Relaxed surfaces of TaMo2Ti2 (I4/mmm)

Miller indices refer to the conventional cell with roughly a = 3.2 Å, c = 16.1 Å. A slab's termination, or an adsorbate's site, needn't be the most stable one. Unless it was free, the lattice is the bulk crystal's, which may come from another functional.

A (001) slab (4 Mo, 2 Ta and 4 Ti atoms), relaxed in RPBE:
10
Lattice="3.2482 0 0 0 3.2482 0 0 0 29.1369" pbc="T T F"
Ti 0 0 7.5
Mo 1.624 1.624 8.883
Ta 0 0 10.538
Mo 1.624 1.624 12.177
Ti 0 0 13.621
Ti 1.624 1.624 15.516
Mo 0 0 16.96
Ta 1.624 1.624 18.599
Mo 0 0 20.254
Ti 1.624 1.624 21.637

A (001) slab with O added as an adsorbate (16 Mo, 1 O, 8 Ta and 16 Ti atoms), relaxed in RPBE with the first 20 atoms held:
41
Lattice="6.4964 0 0 0 6.4964 0 0 0 29.1369" pbc="T T F"
Ti 0 0 6.25
Ti 3.248 0 6.25
Ti 0 3.248 6.25
Ti 3.248 3.248 6.25
Mo 1.624 1.624 7.633
Mo 4.872 1.624 7.633
Mo 1.624 4.872 7.633
Mo 4.872 4.872 7.633
Ta 0 0 9.288
Ta 3.248 0 9.288
Ta 0 3.248 9.288
Ta 3.248 3.248 9.288
Mo 1.624 1.624 10.927
Mo 4.872 1.624 10.927
Mo 1.624 4.872 10.927
Mo 4.872 4.872 10.927
Ti 0 0 12.371
Ti 3.248 0 12.371
Ti 0 3.248 12.371
Ti 3.248 3.248 12.371
Ti 1.626 1.626 14.262
Ti 4.87 1.626 14.262
Ti 1.626 4.87 14.262
Ti 4.87 4.87 14.262
Mo 0 0 15.638
Mo 3.248 0 15.729
Mo 0 3.248 15.729
Mo 3.248 3.248 15.716
Ta 1.638 1.638 17.348
Ta 4.858 1.638 17.348
Ta 1.638 4.858 17.348
Ta 4.858 4.858 17.348
Mo 0 0 18.841
Mo 3.248 0 19.032
Mo 0 3.248 19.032
Mo 3.248 3.248 19.06
Ti 1.539 1.539 20.439
Ti 4.958 1.539 20.439
Ti 1.539 4.958 20.439
Ti 4.958 4.958 20.439
O 0 0 21.036
